Relaxed structures from a DFT study of CH2 adsorbed on bare Si(100), with buckled dimers (p(2×2))

They can include metastable forms and reference structures, such as a clean host or a free molecule. Learned potentials proposed many of the starting structures, and made any amorphous part.

A slab (CH18Si56), relaxed in r2SCAN+rVV10 with the first 32 atoms held:
75
Lattice="10.8715 0 0 0 10.8715 0 0 0 26" pbc="T T F"
H 0.814 0.797 5.007
H 6.227 0.815 5
H 1.92 1.904 5.007
H 7.338 1.927 5
H 3.515 3.532 5.007
H 8.969 3.509 5
H 4.622 4.638 5.007
H 10.08 4.62 5
H 6.25 6.233 5.007
H 0.791 6.251 5
H 7.356 7.339 5.007
H 1.903 7.362 5
H 3.533 8.945 5
H 8.951 8.968 5.007
H 4.644 10.056 5
H 10.057 10.074 5.007
Si 0 0 5.929
Si 5.436 0 5.929
Si 2.718 2.718 5.929
Si 8.154 2.718 5.929
Si 0 5.436 5.929
Si 5.436 5.436 5.929
Si 2.718 8.154 5.929
Si 8.154 8.154 5.929
Si 4.077 1.359 7.287
Si 9.513 1.359 7.287
Si 1.359 4.077 7.287
Si 6.795 4.077 7.287
Si 4.077 6.795 7.287
Si 9.513 6.795 7.287
Si 1.359 9.513 7.287
Si 6.795 9.513 7.287
Si 8.137 0.023 8.646
Si 10.824 2.764 8.639
Si 2.712 5.439 8.643
Si 8.171 5.415 8.639
Si 0.034 8.111 8.626
Si 5.403 8.187 8.641
Si 2.729 10.864 8.649
Si 5.464 2.698 8.665
Si 1.353 1.408 9.903
Si 6.814 6.827 9.9
Si 9.556 9.519 9.888
Si 4.123 4.12 9.962
Si 6.804 1.347 10.109
Si 9.477 4.071 10.1
Si 1.342 6.746 10.059
Si 4.056 9.509 10.087
Si 0.019 0.021 11.224
Si 8.252 8.113 11.196
Si 2.75 2.724 11.255
Si 5.526 5.489 11.293
Si 2.659 8.137 11.436
Si 8.125 2.721 11.54
Si 10.859 5.407 11.491
Si 5.425 10.849 11.498
Si 3.949 6.607 12.688
Si 9.469 6.854 12.748
Si 6.894 9.383 12.684
Si 1.212 9.497 12.741
Si 9.631 1.321 12.761
Si 4.093 1.479 12.788
Si 1.217 3.817 12.787
Si 6.709 4.173 12.815
Si 3.306 4.472 13.384
Si 2.021 0.672 13.49
Si 8.954 10.093 13.462
Si 6.4 7.408 13.835
Si 5.034 3.143 14.209
Si 7.925 5.749 14.156
Si 10.478 8.5 14.176
Si 0.386 2.177 14.259
C 4.63 7.333 14.344
H 4.162 8.301 14.527
H 4.43 6.65 15.169
